Relaxed structures: Fm-3m Cs2TeCl6(111) on P-3m1 SnS2(0001)

1 cell of Cs2TeCl6(111) on 4 of SnS2(0001), with [01-1] along [11-20]; the film is strained by −0.2% and −0.2% in the plane and +0.1% along its normal. The learned potential PET-MAD placed the film on the substrate, for up to three pairs of terminations. DFT then relaxed up to 6 Å on each side of the interface, with the rest of the substrate held and the rest of the film rigid, and the same atoms of each slab alone.

The interface (24 Cl, 8 Cs, 32 S, 16 Sn and 4 Te atoms), relaxed in r2SCAN+rVV10:
84
Lattice="7.3279 0 0 -3.6639 6.3461 0 0 0 60.48" pbc="T T F"
S 1.834 1.06 7.827
S 5.498 1.06 7.827
S 0.002 4.234 7.827
S 3.666 4.234 7.827
Sn 0.002 0.003 9.291
Sn 3.666 0.003 9.291
Sn -1.83 3.176 9.291
Sn 1.834 3.176 9.291
S 0 2.118 10.755
S 3.664 2.118 10.755
S -1.832 5.291 10.755
S 1.832 5.291 10.755
S 1.832 1.058 13.752
S 5.496 1.058 13.752
S 0 4.231 13.752
S 3.664 4.231 13.752
Sn 0 0 15.216
Sn 3.664 0 15.216
Sn -1.832 3.173 15.216
Sn 1.832 3.173 15.216
S 0 2.115 16.679
S 3.664 2.115 16.679
S -1.832 5.288 16.679
S 1.832 5.288 16.679
S 1.832 1.058 19.68
S 5.496 1.058 19.68
S 0 4.231 19.68
S 3.664 4.231 19.68
Sn 0 0 21.144
Sn 3.664 0 21.144
Sn -1.832 3.173 21.144
Sn 1.832 3.173 21.144
S 0 2.115 22.607
S 3.664 2.115 22.607
S -1.832 5.288 22.607
S 1.832 5.288 22.607
S 1.829 1.047 25.606
S 5.494 1.055 25.637
S -0.009 4.233 25.609
S 3.669 4.233 25.608
Sn 1.83 3.17 27.046
Sn -1.835 3.179 27.09
Sn -3.658 6.34 27.089
Sn -0.01 6.341 27.089
S 0.009 2.12 28.539
S 3.65 2.12 28.54
S -1.834 5.286 28.549
S 1.829 5.273 28.538
Cl 7.327 0 31.648
Cl 5.487 3.179 31.646
Cl -0.009 6.342 31.647
Cs 1.827 3.172 31.755
Te -1.838 5.289 33.078
Cl 1.829 1.015 34.585
Cs 5.489 1.06 34.644
Cl -0.047 4.249 34.584
Cl 3.692 4.256 34.585
Cl -0.016 2.075 37.646
Cs -1.845 5.291 37.606
Cl 1.782 5.311 37.646
Cl 3.689 2.14 37.651
Te 5.484 1.059 39.112
Cl 3.656 0.044 40.575
Cl -1.814 3.15 40.581
Cs 1.817 3.175 40.621
Cl 3.614 6.328 40.58
Cl 1.782 1.08 43.649
Cs 5.483 1.06 43.609
Cl 3.648 4.19 43.649
Cl 0.025 4.255 43.654
Te 1.82 3.174 45.115
Cl 3.614 2.098 46.583
Cl -0.007 2.159 46.578
Cs -1.847 5.29 46.624
Cl 1.85 5.266 46.584
Cs 1.816 3.179 49.593
Cl 5.469 3.218 49.676
Cl -3.635 6.338 49.677
Cl -0.043 6.317 49.676
Te -1.845 5.293 51.188
Cs 5.485 1.066 52.54
Cl 1.826 1.052 52.622
Cl -0.031 4.229 52.63
Cl 3.653 4.248 52.619

The strained slab of Fm-3m Cs2TeCl6(111) alone (24 Cl, 8 Cs and 4 Te atoms), relaxed in r2SCAN+rVV10:
36
Lattice="7.3279 0 0 -3.6639 6.3461 0 0 0 34.56" pbc="T T F"
Cl 3.632 0.001 6.773
Cl 7.316 0.002 6.778
Cl 5.467 3.191 6.766
Cs 1.815 3.176 6.856
Te -1.853 5.293 8.21
Cl 1.815 1.021 9.72
Cl -0.059 4.25 9.719
Cl 3.673 4.26 9.72
Cs 5.475 1.067 9.8
Cl -0.028 2.078 12.81
Cl 3.677 2.143 12.815
Cs -1.857 5.293 12.77
Cl 1.771 5.314 12.81
Te 5.472 1.062 14.277
Cl 3.645 0.047 15.74
Cl 5.502 3.153 15.745
Cl 3.602 6.331 15.745
Cs 1.805 3.178 15.786
Cl 1.771 1.083 18.813
Cs 5.471 1.063 18.773
Cl 3.636 4.193 18.814
Cl 0.013 4.258 18.818
Te 1.808 3.177 20.28
Cl 3.602 2.1 21.748
Cl -0.019 2.162 21.743
Cl 1.838 5.269 21.748
Cs -1.859 5.293 21.789
Cs 1.805 3.182 24.757
Cl 5.457 3.221 24.84
Cl -3.646 6.34 24.841
Cl -0.055 6.32 24.841
Te -1.857 5.296 26.352
Cs 5.473 1.069 27.704
Cl 1.814 1.054 27.787
Cl -0.043 4.231 27.794
Cl 3.641 4.251 27.784
